Relaxed structures from a DFT study of an adlayer of Me-amd on Ru/Si-terminated CsCl-type RuSi(110)

They can include metastable forms and reference structures, such as a clean host or a free molecule. Learned potentials proposed many of the starting structures, and made any amorphous part.

A slab (C16H36N8Ru56Si56), relaxed in rev-vdW-DF2 with the first 56 atoms held:
172
Lattice="14.3579 0 0 -4.786 11.8446 0 0 0 25" pbc="T T F"
Si 3.59 0 6
Si 10.768 0 6
Ru 1.196 0.846 6
Ru 8.375 0.846 6
Si 5.982 1.692 6
Si 13.161 1.692 6
Ru 3.59 2.538 6
Ru 10.768 2.538 6
Si 1.196 3.384 6
Si 8.375 3.384 6
Ru -1.196 4.23 6
Ru 5.982 4.23 6
Si 3.59 5.076 6
Si 10.768 5.076 6
Ru 1.196 5.922 6
Ru 8.375 5.922 6
Si -1.196 6.768 6
Si 5.982 6.768 6
Ru 3.59 7.614 6
Ru 10.768 7.614 6
Si 1.197 8.46 6
Si 8.375 8.46 6
Ru -1.196 9.306 6
Ru 5.982 9.306 6
Si -3.59 10.152 6
Si 3.59 10.152 6
Ru 1.197 10.999 6
Ru 8.375 10.999 6
Si 0 0 8.072
Si 7.179 0 8.072
Ru 4.786 0.846 8.072
Ru 11.965 0.846 8.072
Si 2.393 1.692 8.072
Si 9.572 1.692 8.072
Ru 0 2.538 8.072
Ru 7.179 2.538 8.072
Si 4.786 3.384 8.072
Si 11.965 3.384 8.072
Ru 2.393 4.23 8.072
Ru 9.572 4.23 8.072
Si 0 5.076 8.072
Si 7.179 5.076 8.072
Ru -2.393 5.922 8.072
Ru 4.786 5.922 8.072
Si 2.393 6.768 8.072
Si 9.572 6.768 8.072
Ru 0 7.614 8.072
Ru 7.179 7.614 8.072
Si -2.393 8.46 8.072
Si 4.786 8.46 8.072
Ru 2.393 9.306 8.072
Ru 9.572 9.306 8.072
Si 0 10.152 8.072
Si 7.179 10.152 8.072
Ru -2.393 10.999 8.072
Ru 4.786 10.999 8.072
Ru 1.167 0.89 10.111
Ru 8.338 0.896 10.114
Ru 3.596 2.537 10.089
Ru 10.769 2.547 10.134
Ru -1.16 4.193 10.119
Ru 5.974 4.229 10.134
Ru 8.386 5.92 10.135
Ru 1.159 5.957 10.117
Ru 3.593 7.603 10.135
Ru 10.762 7.615 10.089
Ru -1.165 9.262 10.112
Ru 6.02 9.254 10.116
Ru 1.242 10.958 10.127
Ru 8.33 11.039 10.125
Si 10.761 0.001 10.189
Si 5.972 1.684 10.211
Si 13.162 1.694 10.228
Si 1.202 3.38 10.192
Si 8.372 3.385 10.213
Si 3.579 5.065 10.19
Si 10.781 5.086 10.191
Si -1.203 6.772 10.192
Si 5.986 6.767 10.213
Si 1.195 8.46 10.228
Si 8.385 8.467 10.21
Si 3.596 10.149 10.189
Si -3.586 10.152 10.163
Si -1.196 11.843 10.163
Ru 4.767 0.826 12.121
Ru 2.378 4.219 12.117
Si 7.182 5.072 12.147
Ru -2.383 5.938 12.118
Ru 9.588 9.328 12.119
Ru -2.39 10.999 12.094
Ru 4.782 11 12.099
Si 9.583 1.653 12.176
Si 4.76 3.37 12.197
Si 11.963 3.435 12.193
Si -0.002 5.077 12.249
Si 2.399 6.716 12.179
Si 9.596 6.784 12.198
Si 4.779 8.496 12.191
Si 7.181 10.171 12.234
Si -4.743 11.808 12.231
Si 2.385 11.824 12.233
Ru 11.987 0.902 12.26
Si 2.392 1.659 12.26
Ru -0.026 2.507 12.261
Ru 7.197 2.579 12.257
Ru 9.541 4.206 12.251
Ru 4.818 5.947 12.251
Ru 0.027 7.642 12.258
Ru 7.16 7.573 12.258
Si -2.393 8.497 12.259
Ru 2.369 9.251 12.258
Si -0.039 10.186 12.253
N 12.23 0.982 14.372
N -0.193 2.307 14.374
N 7.453 2.648 14.369
N 9.386 3.979 14.365
N 5.074 6.027 14.363
N 7.005 7.361 14.368
N 0.274 7.727 14.372
N 2.227 9.026 14.371
H 10.324 0.158 14.598
H 5.571 1.758 14.593
H 1.252 3.796 14.608
H 3.167 5.205 14.591
H 10.865 5.438 14.583
H -1.646 6.941 14.61
H 8.484 8.824 14.594
H 3.721 10.468 14.59
C 13.269 1.54 15.009
C 8.493 3.209 15
C 6.113 6.585 14.998
C 1.322 8.271 15.005
C 11.253 0.249 15.174
C 6.493 1.894 15.172
C 0.849 2.946 15.175
C 10.44 4.606 15.16
C 4.1 5.289 15.165
C -0.712 7.014 15.181
C 8.042 8.001 15.173
C 3.284 9.644 15.168
H 6.865 0.879 15.417
H 1.698 2.26 15.371
H 11.272 3.904 15.37
H 4.437 4.256 15.381
H -0.391 5.976 15.405
H 8.87 7.306 15.416
H 4.109 8.934 15.383
H 6.806 11.062 15.397
H 11.018 0.758 16.125
H 6.232 2.41 16.113
H 0.469 3.328 16.138
H 10.065 5.014 16.115
H 3.869 5.795 16.118
H -0.936 7.532 16.128
H 7.645 8.422 16.113
H 2.908 10.056 16.12
C 13.457 1.263 16.49
C 8.686 2.929 16.481
C 6.31 6.291 16.475
C 1.509 7.986 16.485
H 8.311 1.932 16.74
H 5.924 5.298 16.73
H 7.373 6.317 16.738
H 1.118 6.996 16.744
H 13.051 0.282 16.759
H 0.162 1.264 16.753
H 9.746 2.966 16.753
H 2.57 8.005 16.756
H 12.955 2.019 17.119
H 8.152 3.66 17.11
H 5.791 7.026 17.114
H 0.988 8.727 17.113

A slab (C16H36N8Ru56Si56), relaxed in rev-vdW-DF2 with the first 56 atoms held:
172
Lattice="14.3579 0 0 -4.786 11.8446 0 0 0 25" pbc="T T F"
Si 3.59 0 6
Si 10.768 0 6
Ru 1.196 0.846 6
Ru 8.375 0.846 6
Si 5.982 1.692 6
Si 13.161 1.692 6
Ru 3.59 2.538 6
Ru 10.768 2.538 6
Si 1.196 3.384 6
Si 8.375 3.384 6
Ru -1.196 4.23 6
Ru 5.982 4.23 6
Si 3.59 5.076 6
Si 10.768 5.076 6
Ru 1.196 5.922 6
Ru 8.375 5.922 6
Si -1.196 6.768 6
Si 5.982 6.768 6
Ru 3.59 7.614 6
Ru 10.768 7.614 6
Si 1.197 8.46 6
Si 8.375 8.46 6
Ru -1.196 9.306 6
Ru 5.982 9.306 6
Si -3.59 10.152 6
Si 3.59 10.152 6
Ru 1.197 10.999 6
Ru 8.375 10.999 6
Si 0 0 8.072
Si 7.179 0 8.072
Ru 4.786 0.846 8.072
Ru 11.965 0.846 8.072
Si 2.393 1.692 8.072
Si 9.572 1.692 8.072
Ru 0 2.538 8.072
Ru 7.179 2.538 8.072
Si 4.786 3.384 8.072
Si 11.965 3.384 8.072
Ru 2.393 4.23 8.072
Ru 9.572 4.23 8.072
Si 0 5.076 8.072
Si 7.179 5.076 8.072
Ru -2.393 5.922 8.072
Ru 4.786 5.922 8.072
Si 2.393 6.768 8.072
Si 9.572 6.768 8.072
Ru 0 7.614 8.072
Ru 7.179 7.614 8.072
Si -2.393 8.46 8.072
Si 4.786 8.46 8.072
Ru 2.393 9.306 8.072
Ru 9.572 9.306 8.072
Si 0 10.152 8.072
Si 7.179 10.152 8.072
Ru -2.393 10.999 8.072
Ru 4.786 10.999 8.072
Ru -1.175 9.329 10.032
Ru 1.188 0.849 10.095
Ru 8.382 0.86 10.134
Ru 10.786 2.55 10.133
Ru 3.552 2.577 10.117
Ru -1.196 4.239 10.095
Ru 5.979 4.213 10.135
Ru 1.22 5.883 10.116
Ru 8.395 5.858 10.116
Ru 3.635 7.571 10.122
Ru 10.706 7.623 10.074
Ru 5.944 9.358 10.113
Ru 1.231 11.02 10.077
Si 10.775 -0.001 10.217
Si 5.972 1.681 10.21
Si 13.174 1.701 10.205
Si 1.188 3.378 10.204
Si 8.378 3.379 10.217
Si 3.584 5.074 10.233
Si 10.778 5.091 10.206
Si -1.221 6.806 10.173
Si 5.987 6.766 10.189
Si 1.183 8.469 10.159
Si 8.384 8.462 10.19
Si -3.555 10.122 10.238
Si 3.579 10.146 10.215
Ru 8.393 10.989 10.152
Si -1.194 11.834 10.151
Ru 4.744 0.808 12.11
Si 9.58 1.694 12.139
Ru 0.004 2.551 12.139
Ru -2.381 5.971 12.116
Ru -0.046 7.646 12.105
Ru 7.183 7.62 12.096
Ru 2.35 9.279 12.111
Ru -2.343 11.012 12.119
Si 0.055 0.012 12.206
Ru 11.945 0.813 12.246
Si 4.782 3.31 12.186
Si 11.992 3.439 12.195
Si 7.159 5.113 12.175
Si 2.307 6.808 12.234
Si 9.591 6.786 12.209
Si 4.764 8.438 12.225
Si 7.2 10.112 12.172
Si 2.345 11.818 12.19
Si 2.398 1.669 12.298
Ru 7.219 2.559 12.262
Ru 9.558 4.191 12.261
Ru 2.411 4.265 12.261
Si 0.002 5.118 12.256
Ru 4.764 5.864 12.259
Ru 9.64 9.28 12.296
Ru 4.807 11.033 12.258
Si -0.044 10.106 12.372
Si -2.343 8.502 12.808
N 11.623 0.826 14.354
N 7.375 2.785 14.374
N 9.289 4.142 14.37
N 2.61 4.44 14.373
N 4.527 5.79 14.367
N 4.943 11.286 14.366
N 9.668 9.302 14.464
H 5.891 1.322 14.591
H 13.505 1.699 14.583
H 1.194 2.924 14.613
H 11.143 5.088 14.595
H 6.412 6.675 14.579
N -2.533 8.453 14.635
H 3.502 9.788 14.607
H 8.001 10.567 14.601
H -0.541 7.876 14.789
C 10.586 0.262 14.988
C 8.252 3.576 15.004
C 3.5 5.214 15.007
C 12.567 1.607 15.148
C 6.326 2.148 15.169
C 1.586 3.779 15.179
C 10.21 4.954 15.16
C 5.493 6.542 15.166
C 10.655 8.825 15.205
H 7.708 8.927 15.215
C 8.456 9.74 15.158
C 3.916 10.632 15.174
H 12.203 2.636 15.337
H 9.803 5.97 15.346
H 5.496 2.848 15.392
H 0.728 4.451 15.384
H 5.122 7.557 15.414
H 3.068 11.309 15.399
C -1.405 8.02 15.456
H -1.596 7.054 15.957
H 12.803 1.129 16.115
H 6.71 1.734 16.118
H 1.979 3.396 16.135
H 10.462 4.492 16.131
H 5.759 6.024 16.104
H 4.318 10.241 16.125
H -1.132 8.777 16.21
H 8.662 10.111 16.175
C 10.36 0.584 16.454
C 8.047 3.88 16.478
C 3.319 5.478 16.491
H 9.293 0.547 16.7
H 10.727 1.589 16.693
H 8.352 4.908 16.706
C 10.498 8.657 16.7
H 6.995 3.776 16.762
H 2.258 5.462 16.762
H 3.716 6.461 16.765
H 9.493 8.295 16.951
H 8.637 3.208 17.123
H 3.833 4.723 17.11
H -3.133 7.941 17.096
H 6.094 11.717 17.117
H -3.706 9.614 17.225

A slab (C16H36N8Ru56Si56), relaxed in rev-vdW-DF2 with the first 56 atoms held:
172
Lattice="14.3579 0 0 -4.786 11.8446 0 0 0 25" pbc="T T F"
Si 3.59 0 6
Si 10.768 0 6
Ru 1.196 0.846 6
Ru 8.375 0.846 6
Si 5.982 1.692 6
Si 13.161 1.692 6
Ru 3.59 2.538 6
Ru 10.768 2.538 6
Si 1.196 3.384 6
Si 8.375 3.384 6
Ru -1.196 4.23 6
Ru 5.982 4.23 6
Si 3.59 5.076 6
Si 10.768 5.076 6
Ru 1.196 5.922 6
Ru 8.375 5.922 6
Si -1.196 6.768 6
Si 5.982 6.768 6
Ru 3.59 7.614 6
Ru 10.768 7.614 6
Si 1.197 8.46 6
Si 8.375 8.46 6
Ru -1.196 9.306 6
Ru 5.982 9.306 6
Si -3.59 10.152 6
Si 3.59 10.152 6
Ru 1.197 10.999 6
Ru 8.375 10.999 6
Si 0 0 8.072
Si 7.179 0 8.072
Ru 4.786 0.846 8.072
Ru 11.965 0.846 8.072
Si 2.393 1.692 8.072
Si 9.572 1.692 8.072
Ru 0 2.538 8.072
Ru 7.179 2.538 8.072
Si 4.786 3.384 8.072
Si 11.965 3.384 8.072
Ru 2.393 4.23 8.072
Ru 9.572 4.23 8.072
Si 0 5.076 8.072
Si 7.179 5.076 8.072
Ru -2.393 5.922 8.072
Ru 4.786 5.922 8.072
Si 2.393 6.768 8.072
Si 9.572 6.768 8.072
Ru 0 7.614 8.072
Ru 7.179 7.614 8.072
Si -2.393 8.46 8.072
Si 4.786 8.46 8.072
Ru 2.393 9.306 8.072
Ru 9.572 9.306 8.072
Si 0 10.152 8.072
Si 7.179 10.152 8.072
Ru -2.393 10.999 8.072
Ru 4.786 10.999 8.072
Ru 1.171 0.893 10.11
Ru 8.341 0.904 10.115
Ru 3.625 2.479 10.117
Ru 10.795 2.49 10.111
Ru -1.16 4.194 10.117
Ru 5.972 4.233 10.139
Si 10.775 5.079 10.15
Ru 1.163 5.965 10.111
Ru 8.339 5.967 10.11
Ru 3.592 7.612 10.143
Ru 10.768 7.614 10.084
Ru -1.159 9.261 10.111
Ru 6.016 9.262 10.113
Si -3.593 10.147 10.149
Ru 1.208 10.992 10.14
Ru 8.339 11.034 10.116
Si 10.77 0.005 10.188
Si 5.981 1.693 10.226
Si 13.161 1.693 10.235
Si 1.195 3.379 10.188
Si 8.384 3.393 10.204
Si 3.577 5.066 10.187
Si -1.207 6.767 10.214
Si 5.984 6.773 10.225
Si 1.194 8.456 10.224
Si 8.385 8.462 10.213
Si 3.603 10.159 10.187
Si -1.202 11.835 10.204
Ru 2.374 4.215 12.1
Ru 9.607 4.263 12.095
Ru 11.941 5.908 12.112
Ru 9.594 9.321 12.111
Ru -2.426 10.969 12.095
Ru 4.8 11.02 12.1
Si 2.384 1.663 12.226
Si 9.583 1.725 12.224
Si 4.74 3.416 12.193
Si -0.02 5.069 12.224
Si 7.234 5.052 12.167
Si 2.407 6.706 12.182
Si 4.775 8.521 12.195
Si -0.053 10.172 12.181
Si 7.195 10.159 12.224
Si 2.437 11.809 12.18
Ru 4.837 0.854 12.264
Ru 12.002 0.876 12.256
Ru -0.036 2.507 12.256
Ru 7.127 2.532 12.264
Si 11.941 3.425 12.276
Ru 4.824 5.953 12.262
Si 9.588 6.77 12.271
Ru 0.035 7.636 12.267
Ru 7.144 7.592 12.268
Si -2.409 8.462 12.271
Ru 2.354 9.275 12.261
Si -4.759 11.802 12.252
N 5.096 0.919 14.374
N 12.244 0.957 14.371
N -0.199 2.311 14.372
N 6.969 2.332 14.374
N 5.077 6.028 14.369
N 6.993 7.381 14.375
N 0.269 7.728 14.374
N 2.199 9.061 14.368
H 10.356 0.092 14.589
H 1.251 3.798 14.59
H 8.403 3.845 14.591
H 3.197 5.141 14.579
H -1.619 6.847 14.596
H 8.46 8.858 14.602
H 3.667 10.532 14.583
H -1.533 11.792 14.586
C 6.105 1.528 15.009
C 13.27 1.537 15.008
C 6.103 6.606 15.008
C 1.303 8.297 15.007
C 4.164 0.125 15.173
C 11.275 0.216 15.175
C 0.827 2.971 15.175
C 7.976 3.023 15.179
C 4.113 5.271 15.167
C -0.707 7.002 15.186
C 8.026 8.031 15.18
C 3.24 9.707 15.166
H 1.666 2.289 15.417
H 8.819 2.355 15.448
H 4.486 4.254 15.409
H 8.859 7.34 15.418
H 4.075 9.013 15.396
H -0.206 10.972 15.421
H 6.849 11.042 15.423
H -0.339 5.996 15.472
H 3.873 0.634 16.108
H 11.016 0.739 16.112
H 0.424 3.388 16.114
H 7.552 3.447 16.106
H 3.845 5.787 16.106
H -0.985 7.552 16.101
H 7.628 8.444 16.122
H 2.849 10.123 16.111
C 6.299 1.277 16.494
C 13.453 1.277 16.493
C 6.281 6.35 16.495
C 1.485 8.041 16.493
H 5.929 0.285 16.775
H 13.068 0.289 16.767
H 0.155 1.306 16.766
H 7.359 1.328 16.765
H 5.871 5.375 16.779
H 7.343 6.357 16.765
H 1.087 7.059 16.771
H 2.545 8.061 16.767
H 5.761 2.019 17.108
H 12.927 2.026 17.108
H 5.776 7.118 17.105
H 0.965 8.797 17.105

A slab (C16H36N8Ru56Si56), relaxed in rev-vdW-DF2 with the first 56 atoms held:
172
Lattice="14.3579 0 0 -4.786 11.8446 0 0 0 25" pbc="T T F"
Si 3.59 0 6
Si 10.768 0 6
Ru 1.196 0.846 6
Ru 8.375 0.846 6
Si 5.982 1.692 6
Si 13.161 1.692 6
Ru 3.59 2.538 6
Ru 10.768 2.538 6
Si 1.196 3.384 6
Si 8.375 3.384 6
Ru -1.196 4.23 6
Ru 5.982 4.23 6
Si 3.59 5.076 6
Si 10.768 5.076 6
Ru 1.196 5.922 6
Ru 8.375 5.922 6
Si -1.196 6.768 6
Si 5.982 6.768 6
Ru 3.59 7.614 6
Ru 10.768 7.614 6
Si 1.197 8.46 6
Si 8.375 8.46 6
Ru -1.196 9.306 6
Ru 5.982 9.306 6
Si -3.59 10.152 6
Si 3.59 10.152 6
Ru 1.197 10.999 6
Ru 8.375 10.999 6
Si 0 0 8.072
Si 7.179 0 8.072
Ru 4.786 0.846 8.072
Ru 11.965 0.846 8.072
Si 2.393 1.692 8.072
Si 9.572 1.692 8.072
Ru 0 2.538 8.072
Ru 7.179 2.538 8.072
Si 4.786 3.384 8.072
Si 11.965 3.384 8.072
Ru 2.393 4.23 8.072
Ru 9.572 4.23 8.072
Si 0 5.076 8.072
Si 7.179 5.076 8.072
Ru -2.393 5.922 8.072
Ru 4.786 5.922 8.072
Si 2.393 6.768 8.072
Si 9.572 6.768 8.072
Ru 0 7.614 8.072
Ru 7.179 7.614 8.072
Si -2.393 8.46 8.072
Si 4.786 8.46 8.072
Ru 2.393 9.306 8.072
Ru 9.572 9.306 8.072
Si 0 10.152 8.072
Si 7.179 10.152 8.072
Ru -2.393 10.999 8.072
Ru 4.786 10.999 8.072
Ru 1.234 0.81 10.118
Ru 8.366 0.849 10.134
Ru 10.778 2.538 10.134
Ru 3.552 2.575 10.121
Ru -1.203 4.231 10.089
Ru 5.983 4.221 10.137
Ru 1.228 5.878 10.112
Ru 8.413 5.871 10.115
Ru 3.634 7.573 10.123
Ru 10.724 7.655 10.126
Ru -1.229 9.352 10.112
Ru 5.945 9.359 10.114
Ru 1.203 10.998 10.088
Ru 8.373 11.008 10.135
Si 10.766 0.001 10.213
Si 5.97 1.683 10.192
Si 13.173 1.702 10.19
Si 1.192 3.387 10.194
Si 8.379 3.384 10.214
Si 3.588 5.074 10.23
Si 10.779 5.084 10.21
Si -1.196 6.771 10.162
Si 5.99 6.765 10.188
Si 1.194 8.459 10.161
Si 8.37 8.463 10.188
Si 3.579 10.146 10.207
Si -3.587 10.153 10.228
Si -1.191 11.842 10.193
Ru 4.777 0.828 12.118
Si 9.572 1.694 12.148
Ru 0.012 2.552 12.118
Ru -2.374 5.942 12.12
Ru -0.001 7.616 12.093
Ru 7.179 7.616 12.097
Ru 2.377 9.283 12.117
Si -0.002 0.051 12.179
Si 4.791 3.333 12.192
Si 11.99 3.397 12.198
Si 7.167 5.116 12.19
Si 2.349 6.803 12.242
Si 9.576 6.786 12.232
Si -2.353 8.425 12.25
Si 4.782 8.445 12.218
Si 7.189 10.115 12.191
Si 2.371 11.827 12.196
Ru 11.934 0.819 12.251
Si 2.395 1.692 12.261
Ru 7.212 2.563 12.253
Ru 9.555 4.19 12.259
Ru 2.42 4.26 12.263
Si -0.001 5.112 12.25
Ru 4.761 5.87 12.259
Ru 9.598 9.358 12.258
Si 0.002 10.117 12.253
Ru -2.42 10.972 12.261
Ru 4.804 11.039 12.256
N 11.701 0.705 14.364
N 7.4 2.742 14.369
N 9.325 4.085 14.372
N 2.61 4.428 14.379
N 4.545 5.757 14.374
N 9.755 9.559 14.372
N -2.64 10.842 14.375
N 4.985 11.214 14.367
H 6.052 7.196 14.539
H 5.906 1.294 14.558
H 13.607 1.538 14.577
H 0.737 3.516 14.561
H 11.19 5.019 14.573
H 8.268 8.108 14.588
H 3.5 9.751 14.572
H -0.706 11.597 14.607
C 10.677 0.123 15.002
C 8.309 3.489 15.009
C 3.608 5.051 15.02
C -3.685 10.294 15.01
C 12.69 1.421 15.169
C 6.372 2.078 15.168
C 1.592 3.77 15.197
C 10.294 4.826 15.177
C 5.533 6.473 15.181
C 8.706 8.929 15.171
C 3.97 10.54 15.175
C -1.63 11.514 15.19
H 12.348 2.44 15.438
H 7.881 9.634 15.401
H 2.852 0.701 15.458
H 5.563 2.775 15.466
H 9.902 5.815 15.488
H 3.16 11.228 15.486
H 1.961 2.822 15.637
H 6.307 5.796 15.591
H 1.225 4.419 16.012
H 5.069 7.031 16.013
H 12.952 0.879 16.095
H 6.782 1.6 16.075
H 10.607 4.272 16.08
H 9.091 8.507 16.115
H 4.398 10.066 16.076
H -1.397 10.959 16.115
C 10.522 0.353 16.496
C 8.173 3.69 16.509
C 3.682 4.941 16.532
C -3.85 10.549 16.498
H 9.468 0.31 16.79
H 10.913 1.335 16.785
H 7.131 3.598 16.832
H 8.527 4.685 16.803
H 9.45 10.538 16.782
H -3.441 11.527 16.774
H 3.294 3.977 16.879
H 4.712 5.036 16.89
H 3.086 5.733 17.017
H 8.764 2.949 17.072
H -3.332 9.787 17.103
H 6.276 11.436 17.085

A slab (C24H54N12Ru56Si56), relaxed in rev-vdW-DF2 with the first 56 atoms held:
202
Lattice="14.3579 0 0 -4.786 11.8446 0 0 0 25" pbc="T T F"
Si 3.59 0 6
Si 10.768 0 6
Ru 1.196 0.846 6
Ru 8.375 0.846 6
Si 5.982 1.692 6
Si 13.161 1.692 6
Ru 3.59 2.538 6
Ru 10.768 2.538 6
Si 1.196 3.384 6
Si 8.375 3.384 6
Ru -1.196 4.23 6
Ru 5.982 4.23 6
Si 3.59 5.076 6
Si 10.768 5.076 6
Ru 1.196 5.922 6
Ru 8.375 5.922 6
Si -1.196 6.768 6
Si 5.982 6.768 6
Ru 3.59 7.614 6
Ru 10.768 7.614 6
Si 1.197 8.46 6
Si 8.375 8.46 6
Ru -1.196 9.306 6
Ru 5.982 9.306 6
Si -3.59 10.152 6
Si 3.59 10.152 6
Ru 1.197 10.999 6
Ru 8.375 10.999 6
Si 0 0 8.072
Si 7.179 0 8.072
Ru 4.786 0.846 8.072
Ru 11.965 0.846 8.072
Si 2.393 1.692 8.072
Si 9.572 1.692 8.072
Ru 0 2.538 8.072
Ru 7.179 2.538 8.072
Si 4.786 3.384 8.072
Si 11.965 3.384 8.072
Ru 2.393 4.23 8.072
Ru 9.572 4.23 8.072
Si 0 5.076 8.072
Si 7.179 5.076 8.072
Ru -2.393 5.922 8.072
Ru 4.786 5.922 8.072
Si 2.393 6.768 8.072
Si 9.572 6.768 8.072
Ru 0 7.614 8.072
Ru 7.179 7.614 8.072
Si -2.393 8.46 8.072
Si 4.786 8.46 8.072
Ru 2.393 9.306 8.072
Ru 9.572 9.306 8.072
Si 0 10.152 8.072
Si 7.179 10.152 8.072
Ru -2.393 10.999 8.072
Ru 4.786 10.999 8.072
Ru 3.565 2.591 10.108
Ru 10.744 2.591 10.108
Ru -1.173 4.178 10.108
Ru 6.006 4.178 10.108
Ru 3.542 7.593 10.057
Ru 10.721 7.593 10.057
Ru -1.197 9.306 10.067
Ru 5.982 9.306 10.067
Ru 1.243 11.02 10.057
Ru 8.422 11.02 10.057
Ru 1.221 0.844 10.152
Ru 8.4 0.844 10.152
Si 5.989 1.683 10.19
Si 13.168 1.683 10.19
Si 1.196 3.384 10.229
Si 8.375 3.384 10.229
Si 3.581 5.084 10.191
Si 10.76 5.084 10.191
Ru 1.171 5.923 10.152
Ru 8.35 5.924 10.152
Si -1.231 6.815 10.201
Si 5.948 6.815 10.201
Si 1.171 8.492 10.195
Si 8.349 8.492 10.195
Si -3.565 10.12 10.194
Si 3.614 10.12 10.194
Si -1.163 11.797 10.201
Si 6.016 11.797 10.201
Ru 4.793 0.824 12.107
Ru 11.972 0.824 12.107
Si 2.427 1.655 12.149
Si 9.606 1.655 12.149
Si -0.036 5.112 12.147
Si 7.143 5.112 12.148
Ru 4.776 5.943 12.108
Ru 11.955 5.943 12.108
Ru 2.392 9.306 12.107
Ru 9.571 9.306 12.107
Si 4.785 3.383 12.181
Si 11.964 3.383 12.181
Si 2.418 6.777 12.185
Si 9.597 6.777 12.185
Si 2.365 11.834 12.185
Si 9.544 11.834 12.185
Ru 0.029 2.568 12.265
Ru 7.207 2.569 12.265
Ru 2.361 4.197 12.268
Ru 9.54 4.197 12.268
Ru -0.01 7.663 12.279
Ru 7.168 7.663 12.279
Ru -2.385 10.949 12.278
Ru 4.794 10.949 12.278
Si -2.402 8.489 12.7
Si 4.777 8.489 12.7
Si 0.008 10.123 12.704
Si 7.187 10.123 12.704
N 0.135 2.881 14.397
N 7.313 2.881 14.397
N 2.246 3.892 14.404
N 9.425 3.892 14.404
N 0.174 7.637 14.431
N 7.353 7.638 14.431
N -2.573 10.971 14.428
N 4.606 10.972 14.428
N -2.732 8.664 14.53
N 4.447 8.665 14.53
N 0.333 9.945 14.534
N 7.511 9.946 14.534
H 5.045 0.153 14.643
H 12.224 0.154 14.643
H 2.882 1.098 14.649
H 10.061 1.099 14.648
H 5.37 2.154 14.591
H 12.548 2.155 14.591
H 4.227 4.515 14.584
H 11.407 4.513 14.584
H -0.466 5.655 14.637
H 6.713 5.656 14.638
H -2.671 6.608 14.632
H 4.509 6.609 14.633
C 1.183 3.398 15.046
C 8.362 3.399 15.046
C 2.181 0.402 15.131
C 9.361 0.403 15.131
H 1.18 0.854 15.056
H 8.359 0.855 15.055
H 1.213 5.933 15.119
H 8.393 5.933 15.118
C 0.201 6.367 15.143
C 7.381 6.367 15.143
C 0.374 8.735 15.134
C 7.553 8.735 15.134
C -2.775 9.874 15.131
C 4.404 9.875 15.131
C -0.987 2.486 15.233
C 6.192 2.487 15.233
C 3.385 4.256 15.235
C 10.565 4.254 15.235
C -2.916 7.45 15.299
C 4.264 7.451 15.3
C 0.507 11.157 15.309
C 7.685 11.158 15.309
H 3.215 7.317 15.62
H 10.393 7.316 15.618
H 1.553 11.297 15.633
H 8.732 11.298 15.633
H 5.823 3.324 15.85
H 6.447 1.66 15.925
H 13.625 1.659 15.924
H 13.004 3.323 15.851
H 3.699 3.421 15.884
H 10.877 3.419 15.885
H 3.182 5.129 15.882
H 10.363 5.129 15.882
H 2.469 0.325 16.192
H 9.648 0.326 16.192
H -0.133 6.448 16.19
H 7.048 6.448 16.191
H -2.257 7.388 16.182
H 4.923 7.39 16.183
H -0.156 11.212 16.189
H 7.022 11.213 16.189
C 1.127 3.422 16.566
C 8.305 3.424 16.566
C 0.657 8.666 16.621
C 7.836 8.667 16.621
C -3.062 9.941 16.617
C 4.117 9.942 16.617
H -3.772 10.747 16.844
H 3.408 10.749 16.844
H 0.233 3.966 16.905
H 7.408 3.963 16.904
H 1.355 7.85 16.851
H 8.535 7.852 16.851
H 1.044 2.401 16.973
H 8.229 2.403 16.974
H 1.996 3.898 17.023
H 9.171 3.906 17.022
H -3.485 9.003 16.989
H 3.693 9.005 16.989
H 1.09 9.599 16.992
H 8.268 9.6 16.992
H -0.266 8.474 17.193
H 6.913 8.473 17.193
H -2.143 10.146 17.191
H 5.036 10.147 17.192
